Relaxed structures from a DFT study of these cases:
- WF6 adsorbed on a full inhibitor layer of acetylacetone (enol) (bound by Hacac + NH2* → C5H7O2* + NH3; 3.4 per nm²) on amorphous Si3N4 with 4.3 NH2 and 4.3 NH per nm²
- the reaction WF6 → WF5* + F* at a full inhibitor layer of acetylacetone (enol) (bound by Hacac + NH2* → C5H7O2* + NH3; 3.4 per nm²) on amorphous Si3N4 with 4.3 NH2 and 4.3 NH per nm²
- the reaction [C5H7O2]* + WF6 → F* + [C5H7O2]WF5 at a full inhibitor layer of acetylacetone (enol) (bound by Hacac + NH2* → C5H7O2* + NH3; 3.4 per nm²) on amorphous Si3N4 with 4.3 NH2 and 4.3 NH per nm²
- the reaction N-H* + WF6 → N-WF5* + HF at a full inhibitor layer of acetylacetone (enol) (bound by Hacac + NH2* → C5H7O2* + NH3; 3.4 per nm²) on amorphous Si3N4 with 4.3 NH2 and 4.3 NH per nm²
- WF6 adsorbed on a full inhibitor layer of acetylacetone (enol) (bound by Hacac + NH2* → C5H7O2* + NH3; 3.4 per nm²), less one molecule per cell, on amorphous Si3N4 with 4.3 NH2 and 4.3 NH per nm²
- the reaction N-H* + WF6 → N-WF5* + HF at a full inhibitor layer of acetylacetone (enol) (bound by Hacac + NH2* → C5H7O2* + NH3; 3.4 per nm²), less one molecule per cell, on amorphous Si3N4 with 4.3 NH2 and 4.3 NH per nm²
- the reaction WF6 → WF5* + F* at a full inhibitor layer of acetylacetone (enol) (bound by Hacac + NH2* → C5H7O2* + NH3; 3.4 per nm²), less one molecule per cell, on amorphous Si3N4 with 4.3 NH2 and 4.3 NH per nm²
- the reaction [C5H7O2]* + WF6 → F* + [C5H7O2]WF5 at a full inhibitor layer of acetylacetone (enol) (bound by Hacac + NH2* → C5H7O2* + NH3; 3.4 per nm²), less one molecule per cell, on amorphous Si3N4 with 4.3 NH2 and 4.3 NH per nm²

They can include metastable forms and reference structures, such as a clean host or a free molecule. Learned potentials proposed many of the starting structures, and made any amorphous part.

A slab (C15H43N43O6Si31), relaxed in r2SCAN+rVV10 with the first 39 atoms held:
138
Lattice="10.7284 0 0 0.5929 10.8538 0 0 0 27.5" pbc="T T F"
H 2.188 4.547 6
H 5.754 2.33 6.18
H 10.494 4.261 6.169
H 3.997 7.335 6.398
H 6.981 8.052 6.417
H 3.483 2.948 6.589
H 6.258 10.457 6.727
H 5.228 4.859 6.786
Si 1.007 4.577 6.898
H 1.956 8.568 7.009
H 10.335 1.802 7.178
N 3.734 6.919 7.282
Si 5.192 1.868 7.478
N 3.711 2.662 7.536
N 8.811 6.255 7.483
H 2.967 10.382 7.474
N 5.474 0.144 7.553
H 8.732 0.884 7.605
H 11.187 8.916 7.608
N 0.959 6.191 7.706
Si 7.428 7.49 7.714
N 8.138 0.096 7.828
Si 4.791 5.75 7.882
Si 2.231 7.385 7.867
N 10.335 8.554 8.019
N 1.193 3.546 8.275
Si 10.277 6.88 8.401
N 3.258 10.443 8.433
Si 10.619 2.415 8.501
N 6.178 6.616 8.522
Si 6.697 0.455 8.707
N 6.376 2.136 8.839
Si 2.889 3.427 8.774
Si 9.291 9.658 8.783
Si 8.696 4.95 8.914
N 7.897 8.588 8.904
N 9.094 3.269 8.985
N 3.942 4.813 9.137
N 2.371 7.853 9.543
N 0.548 1.137 9.548
Si 2.267 0.796 9.614
Si 3.49 9.261 9.63
Si 7.499 3.026 9.842
N 9.782 5.976 9.792
N 7.274 4.739 9.893
N 3.067 2.27 10.009
N 4.985 8.624 10.004
Si 6.642 8.921 10.038
Si 6.425 6.196 10.217
N 7.106 10.532 10.337
N 9.651 10.539 10.299
Si 3.935 5.089 10.829
N 3.432 10.56 10.803
Si 10.535 0.266 10.88
Si 1.969 7.076 11.104
N 7.041 7.587 11.098
N 2.315 5.346 11.314
N 5.016 6.285 11.252
Si 10.018 5.765 11.45
N 7.793 2.454 11.455
Si 8.435 10.357 11.499
Si 3.66 2.45 11.631
N 4.644 3.789 11.607
Si 4.716 7.949 11.625
N 0.978 9.684 11.594
N 0.385 7.055 11.743
N 10.501 4.122 11.796
N 3.045 7.998 12.138
N 4.739 1.267 12.238
N 10.498 1.362 12.244
Si 9.428 2.767 12.289
Si 1.416 4.241 12.333
N 8.982 8.873 12.315
Si 4.382 10.707 12.258
Si 10.651 8.58 12.409
H 5.129 3.984 12.481
N 8.705 6.029 12.54
Si 7.954 7.536 12.514
Si 6.462 1.755 12.551
N 2.214 2.72 12.603
N 5.264 9.281 12.594
Si 2.145 9.367 12.838
N 7.394 0.373 12.894
Si 1.265 1.38 13.198
N 2.94 10.842 13.303
H 8.923 5.634 13.452
H 5.799 9.287 13.456
H 7.786 10.652 13.707
N 6.212 2.862 13.835
H 3.594 6.169 13.787
N 9.064 3.093 13.936
O 1.177 4.915 13.855
N 0.87 8.8 13.859
O 7.167 7.823 13.951
H 6.267 5.344 14.111
H 7.088 3.23 14.204
H 9.652 3.785 14.392
H 3.772 4.525 14.41
H 9.031 2.262 14.514
H 5.609 2.513 14.569
C 3.367 5.516 14.637
H 0.971 8.105 14.588
O 0.736 1.615 14.756
C 1.895 5.455 14.825
H 10.199 10.84 14.912
C 6.584 7.247 14.998
C 6.617 5.77 15.053
H 3.419 1.722 15.227
H 7.65 5.44 15.201
O 6.345 10.216 15.159
O 9.748 5.603 15.367
H 3.853 5.918 15.522
C 1.43 1.351 15.886
H 2.574 3.134 15.879
H 6.01 5.386 15.87
C 1.289 5.935 15.949
C 2.734 2.062 16.012
C 6.012 8.007 15.974
C 5.955 9.452 16.047
C 9.906 10.845 15.962
H 9.126 10.104 16.131
H 8.923 0.987 16.2
C 10.59 5.958 16.2
H 1.932 6.339 16.72
C 0.963 0.517 16.838
H 5.586 7.463 16.807
C 11.078 10.544 16.858
H 3.191 1.883 16.982
H 4.25 9.923 17.228
C 5.338 10.018 17.302
H 5.001 0.218 17.393
C 10.152 6.477 17.539
H 10.34 7.556 17.59
H 1.599 0.368 17.703
H 9.089 6.29 17.68
O 11.018 9.624 17.669
H 5.654 9.472 18.192
H 10.728 6.02 18.347

A slab (C15F6H43N43O6Si31W), relaxed in r2SCAN+rVV10 with the first 39 atoms held:
145
Lattice="10.7284 0 0 0.5929 10.8538 0 0 0 27.5" pbc="T T F"
H 2.188 4.547 6
H 5.754 2.33 6.18
H 10.494 4.261 6.169
H 3.997 7.335 6.398
H 6.981 8.052 6.417
H 3.483 2.948 6.589
H 6.258 10.457 6.727
H 5.228 4.859 6.786
Si 1.007 4.577 6.898
H 1.956 8.568 7.009
H 10.335 1.802 7.178
N 3.734 6.919 7.282
Si 5.192 1.868 7.478
N 3.711 2.662 7.536
N 8.811 6.255 7.483
H 2.967 10.382 7.474
N 5.474 0.144 7.553
H 8.732 0.884 7.605
H 11.187 8.916 7.608
N 0.959 6.191 7.706
Si 7.428 7.49 7.714
N 8.138 0.096 7.828
Si 4.791 5.75 7.882
Si 2.231 7.385 7.867
N 10.335 8.554 8.019
N 1.193 3.546 8.275
Si 10.277 6.88 8.401
N 3.258 10.443 8.433
Si 10.619 2.415 8.501
N 6.178 6.616 8.522
Si 6.697 0.455 8.707
N 6.376 2.136 8.839
Si 2.889 3.427 8.774
Si 9.291 9.658 8.783
Si 8.696 4.95 8.914
N 7.897 8.588 8.904
N 9.094 3.269 8.985
N 3.942 4.813 9.137
N 2.371 7.853 9.543
Si 2.266 0.798 9.614
N 0.549 1.148 9.555
Si 3.488 9.261 9.633
Si 7.505 3.015 9.838
N 9.781 5.971 9.782
N 7.266 4.731 9.899
N 3.065 2.277 10.014
N 4.989 8.637 9.998
Si 6.642 8.929 10.036
Si 6.426 6.208 10.204
N 7.115 10.537 10.338
N 9.653 10.566 10.293
Si 3.911 5.105 10.841
N 3.439 10.565 10.797
Si 10.536 0.284 10.894
Si 1.977 7.077 11.104
N 7.033 7.591 11.09
N 5.013 6.293 11.212
N 2.303 5.338 11.328
Si 10.029 5.756 11.435
N 7.723 2.46 11.492
Si 8.449 10.342 11.493
Si 3.636 2.459 11.646
H 5.566 3.806 11.621
Si 4.733 7.956 11.62
N 0.989 9.692 11.577
N 0.392 7.055 11.718
N 4.564 3.849 11.766
N 10.499 4.096 11.751
N 3.06 8.008 12.121
N 4.75 1.271 12.177
N 10.48 1.373 12.266
Si 9.416 2.777 12.316
Si 1.39 4.234 12.346
N 9.002 8.867 12.28
Si 4.38 10.708 12.253
Si 10.669 8.578 12.393
N 8.72 6.029 12.506
Si 7.973 7.536 12.489
Si 6.452 1.668 12.579
N 2.204 2.721 12.62
N 5.284 9.293 12.59
Si 2.154 9.373 12.829
N 7.389 0.319 12.913
Si 1.257 1.373 13.247
N 2.947 10.846 13.294
H 8.995 5.734 13.446
H 6.193 5.415 13.517
H 5.752 9.267 13.493
H 7.898 10.607 13.75
H 5.407 3.305 13.792
O 1.043 4.912 13.837
N 0.887 8.787 13.827
N 9.041 3.172 13.948
H 3.379 6.448 13.91
O 7.211 7.812 13.928
N 6.123 2.612 14.039
H 8.054 3.272 14.157
H 9.514 4.016 14.275
H 3.588 4.737 14.278
C 6.44 5.628 14.56
H 0.966 8.159 14.617
C 3.162 5.671 14.65
O 0.692 1.588 14.764
H 7.415 5.198 14.788
C 1.698 5.542 14.81
C 6.492 7.084 14.789
H 5.708 5.185 15.218
O 9.512 5.733 15.234
H 10.242 10.849 15.237
O 6.306 9.944 15.376
F 7.395 1.111 15.603
F 4.328 1.323 15.603
H 9.482 2.623 15.575
H 2.606 3.121 15.623
H 3.631 5.941 15.59
C 5.851 7.673 15.825
W 5.942 2.181 15.932
C 1.04 6.038 15.89
H 9.816 9.261 15.942
C 1.311 1.47 15.977
C 10.339 6.042 16.104
C 5.781 9.093 16.101
C 10.3 10.22 16.122
F 4.789 3.627 16.208
C 1.989 2.707 16.418
F 9.635 2.667 16.516
H 5.326 7.014 16.504
F 7.11 3.434 16.637
C 0.987 10.029 16.583
C 1.237 0.361 16.73
H 1.213 3.436 16.657
H 1.647 6.494 16.66
H 9.771 10.755 16.917
O 1.389 8.939 16.986
H 3.928 9.155 17.144
H 2.602 2.538 17.3
C 4.969 9.455 17.312
H 8.805 6.692 17.435
C 9.866 6.451 17.466
H 5.008 10.517 17.516
H 1.863 0.349 17.614
F 5.852 1.379 17.615
H 10.453 7.289 17.842
H 10.01 5.603 18.144
H 5.321 8.892 18.18

A slab (C15F5H42N43O6Si31W), relaxed in r2SCAN+rVV10 with the first 39 atoms held:
143
Lattice="10.7284 0 0 0.5929 10.8538 0 0 0 27.5" pbc="T T F"
H 2.188 4.547 6
H 5.754 2.33 6.18
H 10.494 4.261 6.169
H 3.997 7.335 6.398
H 6.981 8.052 6.417
H 3.483 2.948 6.589
H 6.258 10.457 6.727
H 5.228 4.859 6.786
Si 1.007 4.577 6.898
H 1.956 8.568 7.009
H 10.335 1.802 7.178
N 3.734 6.919 7.282
Si 5.192 1.868 7.478
N 3.711 2.662 7.536
N 8.811 6.255 7.483
H 2.967 10.382 7.474
N 5.474 0.144 7.553
H 8.732 0.884 7.605
H 11.187 8.916 7.608
N 0.959 6.191 7.706
Si 7.428 7.49 7.714
N 8.138 0.096 7.828
Si 4.791 5.75 7.882
Si 2.231 7.385 7.867
N 10.335 8.554 8.019
N 1.193 3.546 8.275
Si 10.277 6.88 8.401
N 3.258 10.443 8.433
Si 10.619 2.415 8.501
N 6.178 6.616 8.522
Si 6.697 0.455 8.707
N 6.376 2.136 8.839
Si 2.889 3.427 8.774
Si 9.291 9.658 8.783
Si 8.696 4.95 8.914
N 7.897 8.588 8.904
N 9.094 3.269 8.985
N 3.942 4.813 9.137
N 2.371 7.853 9.543
N 0.552 1.145 9.548
Si 2.27 0.8 9.615
Si 3.488 9.262 9.633
Si 7.504 3.015 9.839
N 9.781 5.973 9.783
N 7.265 4.732 9.897
N 3.064 2.281 10.02
N 4.989 8.638 9.997
Si 6.642 8.929 10.034
Si 6.426 6.207 10.204
N 7.114 10.537 10.337
N 9.655 10.562 10.29
Si 3.909 5.105 10.841
N 3.443 10.567 10.799
Si 10.539 0.278 10.883
Si 1.976 7.078 11.104
N 7.028 7.594 11.093
N 5.011 6.293 11.211
N 2.3 5.338 11.326
Si 10.027 5.759 11.438
N 7.728 2.456 11.484
Si 8.45 10.347 11.489
Si 4.738 7.957 11.619
N 0.993 9.687 11.568
Si 3.638 2.462 11.654
H 5.564 3.824 11.666
N 0.392 7.055 11.723
N 4.558 3.855 11.777
N 10.493 4.109 11.773
N 3.062 8.007 12.122
N 4.757 1.278 12.187
N 10.483 1.363 12.25
Si 9.425 2.777 12.325
N 9.002 8.868 12.276
Si 4.387 10.715 12.256
Si 1.389 4.242 12.357
Si 10.67 8.581 12.39
N 8.713 6.027 12.502
Si 7.974 7.535 12.488
Si 6.471 1.685 12.588
N 2.199 2.724 12.63
N 5.282 9.295 12.594
Si 2.157 9.377 12.822
N 7.401 0.325 12.913
Si 1.246 1.374 13.238
N 2.946 10.852 13.295
H 8.947 5.674 13.431
H 6.107 5.436 13.549
H 5.762 9.267 13.49
H 7.878 10.595 13.734
O 1.079 4.936 13.849
N 0.888 8.799 13.826
N 9.04 3.138 13.927
H 5.394 3.276 13.86
H 3.452 6.421 13.887
O 7.217 7.809 13.929
N 6.12 2.581 14.076
H 3.617 4.719 14.304
H 9.529 3.89 14.399
H 8.842 2.385 14.569
C 6.451 5.623 14.572
C 3.212 5.672 14.649
H 0.979 8.148 14.595
H 7.422 5.145 14.693
O 0.662 1.568 14.762
C 1.743 5.58 14.802
C 6.53 7.077 14.811
H 5.766 5.183 15.281
O 9.56 5.736 15.267
H 10.266 10.787 15.299
O 6.349 9.951 15.371
H 2.652 3.096 15.548
F 7.497 1.083 15.555
H 3.684 5.959 15.583
F 4.396 1.349 15.787
C 1.094 6.114 15.872
C 5.92 7.679 15.862
C 1.289 1.516 15.971
W 6.057 2.171 15.957
H 9.918 9.189 16.008
C 10.393 6.113 16.1
C 5.849 9.103 16.12
C 10.347 10.172 16.191
C 1.979 2.773 16.342
F 4.968 3.631 16.371
H 1.226 3.554 16.469
F 7.34 3.375 16.581
H 1.707 6.591 16.624
H 5.413 7.028 16.562
C 1.04 10.068 16.661
C 1.226 0.449 16.784
H 9.775 10.67 16.98
O 1.505 9.012 17.08
H 3.993 9.293 17.133
H 2.542 2.668 17.265
C 5.055 9.481 17.338
H 8.874 6.837 17.415
C 9.934 6.589 17.45
F 6.115 1.338 17.638
H 5.188 10.525 17.592
H 1.857 0.489 17.665
H 10.532 7.436 17.789
H 10.075 5.775 18.169
H 5.326 8.847 18.184

A slab (C15H43N43O6Si31), relaxed in r2SCAN+rVV10 with the first 39 atoms held:
138
Lattice="10.7284 0 0 0.5929 10.8538 0 0 0 27.5" pbc="T T F"
H 2.188 4.547 6
H 5.754 2.33 6.18
H 10.494 4.261 6.169
H 3.997 7.335 6.398
H 6.981 8.052 6.417
H 3.483 2.948 6.589
H 6.258 10.457 6.727
H 5.228 4.859 6.786
Si 1.007 4.577 6.898
H 1.956 8.568 7.009
H 10.335 1.802 7.178
N 3.734 6.919 7.282
Si 5.192 1.868 7.478
N 3.711 2.662 7.536
N 8.811 6.255 7.483
H 2.967 10.382 7.474
N 5.474 0.144 7.553
H 8.732 0.884 7.605
H 11.187 8.916 7.608
N 0.959 6.191 7.706
Si 7.428 7.49 7.714
N 8.138 0.096 7.828
Si 4.791 5.75 7.882
Si 2.231 7.385 7.867
N 10.335 8.554 8.019
N 1.193 3.546 8.275
Si 10.277 6.88 8.401
N 3.258 10.443 8.433
Si 10.619 2.415 8.501
N 6.178 6.616 8.522
Si 6.697 0.455 8.707
N 6.376 2.136 8.839
Si 2.889 3.427 8.774
Si 9.291 9.658 8.783
Si 8.696 4.95 8.914
N 7.897 8.588 8.904
N 9.094 3.269 8.985
N 3.942 4.813 9.137
N 2.371 7.853 9.543
Si 2.257 0.797 9.61
N 0.536 1.132 9.556
Si 3.485 9.263 9.632
Si 7.501 3.026 9.84
N 9.793 5.966 9.79
N 7.275 4.738 9.894
N 3.065 2.266 10.001
N 4.986 8.641 10.011
Si 6.645 8.918 10.039
Si 6.426 6.198 10.215
N 7.106 10.53 10.346
N 9.652 10.509 10.321
Si 3.932 5.097 10.825
N 3.422 10.567 10.799
Si 10.535 0.257 10.901
Si 1.961 7.077 11.11
N 7.053 7.584 11.088
N 5.014 6.294 11.238
N 2.312 5.347 11.315
N 7.802 2.45 11.454
Si 10.022 5.76 11.456
Si 8.427 10.34 11.516
Si 3.666 2.449 11.617
N 4.651 3.787 11.579
Si 4.7 7.954 11.621
N 0.972 9.683 11.639
N 11.102 7.062 11.743
N 10.518 4.123 11.811
N 3.037 7.993 12.141
N 4.747 1.268 12.234
Si 4.391 10.698 12.241
N 10.508 1.363 12.263
Si 9.445 2.77 12.296
H 5.154 3.993 12.44
Si 1.431 4.24 12.351
Si 10.645 8.571 12.442
N 8.957 8.863 12.388
Si 6.464 1.775 12.544
N 8.718 6.034 12.54
Si 7.914 7.516 12.531
N 2.228 2.711 12.593
N 5.29 9.277 12.598
N 7.4 0.393 12.906
Si 2.153 9.349 12.877
Si 1.289 1.373 13.206
H 8.567 5.333 13.257
N 2.96 10.83 13.304
H 5.22 9.031 13.592
H 7.823 10.664 13.715
N 6.214 2.906 13.804
H 3.709 6.077 13.753
N 9.053 3.183 13.912
O 1.243 4.882 13.896
O 6.956 7.566 13.914
N 0.872 8.78 13.892
H 3.848 4.345 14.095
H 7.025 3.391 14.169
H 9.737 3.731 14.437
H 8.771 2.407 14.496
H 5.518 2.702 14.505
C 3.535 5.307 14.508
H 0.995 8.096 14.628
O 0.807 1.62 14.778
H 9.476 0.101 14.914
C 2.092 5.238 14.858
O 4.317 8.268 14.992
H 9.304 8.454 14.981
H 3.478 1.624 15.122
H 9.137 6.713 15.227
C 7.298 7.783 15.192
H 4.145 5.536 15.379
C 8.742 7.688 15.524
C 1.523 1.222 15.859
C 9.321 0.209 15.99
C 2.867 1.853 16.001
O 10.116 4.817 16.025
H 2.751 2.939 16.057
C 1.651 5.526 16.112
C 4.94 8.215 16.055
H 9.239 1.277 16.205
C 6.376 8.059 16.16
H 9.003 10.545 16.29
C 0.305 5.372 16.63
H 8.927 7.84 16.584
C 1.043 0.327 16.747
C 11.084 10.478 16.74
H 2.399 5.89 16.805
H 3.379 1.498 16.894
H 6.787 8.148 17.158
H 3.131 8.471 17.18
C 4.193 8.317 17.363
O 10.954 9.448 17.396
H 1.704 0.035 17.553
C 10.805 5.944 18.007
H 10.967 7.026 17.99
H 4.344 7.409 17.954
H 4.589 9.141 17.962
H 9.791 5.726 18.337
H 0.793 5.526 18.719

A slab (C15F6H43N43O6Si31W), relaxed in r2SCAN+rVV10 with the first 39 atoms held:
145
Lattice="10.7284 0 0 0.5929 10.8538 0 0 0 27.5" pbc="T T F"
H 2.188 4.547 6
H 5.754 2.33 6.18
H 10.494 4.261 6.169
H 3.997 7.335 6.398
H 6.981 8.052 6.417
H 3.483 2.948 6.589
H 6.258 10.457 6.727
H 5.228 4.859 6.786
Si 1.007 4.577 6.898
H 1.956 8.568 7.009
H 10.335 1.802 7.178
N 3.734 6.919 7.282
Si 5.192 1.868 7.478
N 3.711 2.662 7.536
N 8.811 6.255 7.483
H 2.967 10.382 7.474
N 5.474 0.144 7.553
H 8.732 0.884 7.605
H 11.187 8.916 7.608
N 0.959 6.191 7.706
Si 7.428 7.49 7.714
N 8.138 0.096 7.828
Si 4.791 5.75 7.882
Si 2.231 7.385 7.867
N 10.335 8.554 8.019
N 1.193 3.546 8.275
Si 10.277 6.88 8.401
N 3.258 10.443 8.433
Si 10.619 2.415 8.501
N 6.178 6.616 8.522
Si 6.697 0.455 8.707
N 6.376 2.136 8.839
Si 2.889 3.427 8.774
Si 9.291 9.658 8.783
Si 8.696 4.95 8.914
N 7.897 8.588 8.904
N 9.094 3.269 8.985
N 3.942 4.813 9.137
N 2.371 7.853 9.543
Si 2.257 0.799 9.611
N 0.536 1.134 9.558
Si 3.483 9.263 9.634
Si 7.5 3.028 9.823
N 9.798 5.961 9.788
N 7.274 4.738 9.892
N 3.068 2.273 10.006
N 4.984 8.642 10.013
Si 6.643 8.918 10.04
Si 6.426 6.201 10.215
N 7.11 10.532 10.348
N 9.654 10.504 10.324
Si 3.93 5.097 10.824
N 3.417 10.568 10.798
Si 10.534 0.256 10.907
Si 1.961 7.08 11.113
N 7.051 7.586 11.088
N 5.012 6.293 11.237
N 2.313 5.346 11.318
N 7.783 2.429 11.424
Si 10.023 5.761 11.458
Si 8.433 10.329 11.522
Si 3.653 2.454 11.627
N 4.658 3.79 11.612
Si 4.699 7.956 11.626
N 11.101 7.064 11.744
N 0.968 9.685 11.653
N 10.518 4.122 11.817
N 3.035 7.995 12.141
N 4.741 1.263 12.203
Si 4.377 10.695 12.243
N 10.493 1.37 12.261
Si 9.429 2.773 12.289
Si 1.43 4.241 12.36
N 8.953 8.86 12.397
Si 6.45 1.733 12.451
H 5.04 4.079 12.503
N 8.718 6.033 12.535
Si 7.908 7.509 12.537
Si 10.642 8.569 12.455
N 2.22 2.708 12.599
N 5.288 9.283 12.598
N 7.383 0.394 12.907
Si 2.15 9.346 12.893
Si 1.274 1.374 13.221
H 8.539 5.29 13.207
N 2.953 10.833 13.308
H 5.215 9.03 13.591
F 6.271 2.757 13.678
H 3.756 5.939 13.675
H 7.772 10.666 13.709
N 8.978 3.247 13.867
O 1.264 4.889 13.905
O 6.935 7.548 13.901
N 0.868 8.776 13.902
H 3.875 4.251 14.246
H 8.477 2.569 14.425
H 9.725 3.648 14.434
C 3.57 5.267 14.516
H 0.983 8.108 14.653
O 0.752 1.624 14.768
H 9.369 0.171 14.861
C 2.125 5.246 14.857
O 4.3 8.244 14.951
H 9.144 6.754 15.132
H 9.255 8.51 15.06
H 3.41 1.65 15.244
C 7.268 7.77 15.187
H 7.283 4.219 15.258
H 4.169 5.591 15.361
C 8.713 7.679 15.521
C 9.193 0.259 15.936
C 1.42 1.234 15.892
O 10.174 4.863 16.029
C 4.912 8.253 16.024
C 2.749 1.866 16.087
H 2.632 2.952 16.135
C 1.698 5.566 16.112
C 6.346 8.065 16.144
H 9.114 1.323 16.167
N 7.464 4.381 16.244
H 8.861 10.605 16.212
F 5.238 3.285 16.261
H 8.449 4.689 16.371
C 0.364 5.429 16.642
H 8.886 7.741 16.592
C 10.934 10.499 16.694
C 0.894 0.346 16.757
H 2.46 5.918 16.795
H 3.225 1.531 17.006
H 6.748 8.159 17.145
H 3.108 8.626 17.113
C 4.168 8.483 17.311
O 10.791 9.446 17.307
H 1.518 0.056 17.593
W 6.312 3.856 17.662
F 5.358 5.462 17.805
H 4.57 9.363 17.821
F 7.075 2.178 17.931
H 10.933 7.102 17.949
C 10.859 6.01 18.006
H 4.319 7.638 17.987
H 9.877 5.727 18.383
H 0.903 5.678 18.703
F 4.966 3.192 18.806
F 7.531 4.547 18.857

A slab (C15H43N43O6Si31), relaxed in r2SCAN+rVV10 with the first 39 atoms held:
138
Lattice="10.7284 0 0 0.5929 10.8538 0 0 0 27.5" pbc="T T F"
H 2.188 4.547 6
H 5.754 2.33 6.18
H 10.494 4.261 6.169
H 3.997 7.335 6.398
H 6.981 8.052 6.417
H 3.483 2.948 6.589
H 6.258 10.457 6.727
H 5.228 4.859 6.786
Si 1.007 4.577 6.898
H 1.956 8.568 7.009
H 10.335 1.802 7.178
N 3.734 6.919 7.282
Si 5.192 1.868 7.478
N 3.711 2.662 7.536
N 8.811 6.255 7.483
H 2.967 10.382 7.474
N 5.474 0.144 7.553
H 8.732 0.884 7.605
H 11.187 8.916 7.608
N 0.959 6.191 7.706
Si 7.428 7.49 7.714
N 8.138 0.096 7.828
Si 4.791 5.75 7.882
Si 2.231 7.385 7.867
N 10.335 8.554 8.019
N 1.193 3.546 8.275
Si 10.277 6.88 8.401
N 3.258 10.443 8.433
Si 10.619 2.415 8.501
N 6.178 6.616 8.522
Si 6.697 0.455 8.707
N 6.376 2.136 8.839
Si 2.889 3.427 8.774
Si 9.291 9.658 8.783
Si 8.696 4.95 8.914
N 7.897 8.588 8.904
N 9.094 3.269 8.985
N 3.942 4.813 9.137
N 2.371 7.853 9.543
N 0.548 1.138 9.549
Si 2.267 0.796 9.613
Si 3.491 9.26 9.631
Si 7.498 3.025 9.842
N 9.781 5.976 9.792
N 7.274 4.739 9.893
N 3.067 2.27 10.008
N 4.986 8.625 10.007
Si 6.644 8.921 10.039
Si 6.425 6.196 10.217
N 7.106 10.533 10.337
N 9.651 10.54 10.3
Si 3.935 5.09 10.829
N 3.431 10.56 10.803
Si 10.535 0.266 10.881
Si 1.968 7.076 11.105
N 7.044 7.585 11.098
N 2.314 5.346 11.312
N 5.016 6.286 11.253
N 7.792 2.454 11.457
Si 10.018 5.765 11.451
Si 8.435 10.358 11.5
Si 3.662 2.449 11.628
N 4.645 3.788 11.605
Si 4.717 7.949 11.628
N 0.979 9.684 11.595
N 0.385 7.057 11.742
N 10.502 4.123 11.799
N 3.045 7.997 12.14
N 4.74 1.267 12.238
N 10.498 1.362 12.246
Si 9.428 2.768 12.291
Si 1.418 4.24 12.332
N 8.981 8.875 12.318
Si 4.383 10.706 12.256
Si 10.651 8.581 12.41
H 5.129 3.983 12.481
N 8.708 6.031 12.544
Si 7.953 7.536 12.516
Si 6.463 1.757 12.551
N 2.215 2.719 12.6
N 5.266 9.281 12.595
Si 2.145 9.366 12.84
N 7.395 0.377 12.896
Si 1.268 1.381 13.198
N 2.939 10.841 13.302
H 8.923 5.63 13.454
H 5.774 9.288 13.475
H 7.779 10.65 13.703
N 6.211 2.866 13.833
H 3.616 6.151 13.779
N 9.065 3.103 13.937
O 1.19 4.915 13.855
O 7.156 7.818 13.949
N 0.868 8.799 13.86
H 7.085 3.244 14.195
H 6.276 5.343 14.157
H 9.669 3.78 14.392
H 3.78 4.496 14.372
H 9.004 2.277 14.518
H 5.618 2.514 14.573
C 3.392 5.488 14.621
H 0.964 8.109 14.593
O 0.746 1.623 14.756
C 1.922 5.438 14.824
H 9.596 0.037 14.871
C 6.617 7.249 15.023
C 6.654 5.772 15.087
H 3.427 1.691 15.232
H 7.689 5.441 15.21
O 6.338 10.217 15.155
O 9.783 5.598 15.392
H 3.895 5.868 15.507
C 9.303 0.003 15.919
C 1.435 1.323 15.881
H 2.6 3.097 15.918
H 6.07 5.394 15.924
C 2.745 2.019 16.024
C 1.331 5.905 15.961
C 6.088 8.016 16.018
C 6.05 9.461 16.087
H 9.113 10.113 16.059
H 8.917 0.99 16.196
C 10.635 5.923 16.227
H 1.986 6.295 16.732
C 0.96 0.468 16.809
C 11.062 10.515 16.808
H 5.706 7.478 16.877
H 3.199 1.81 16.991
H 5.086 0.267 17.382
C 5.613 10.036 17.412
C 10.214 6.397 17.588
O 10.983 9.576 17.596
H 4.584 9.735 17.626
H 1.596 0.286 17.667
H 9.156 6.192 17.74
H 10.385 7.477 17.66
H 6.236 9.649 18.221
H 10.809 5.926 18.372
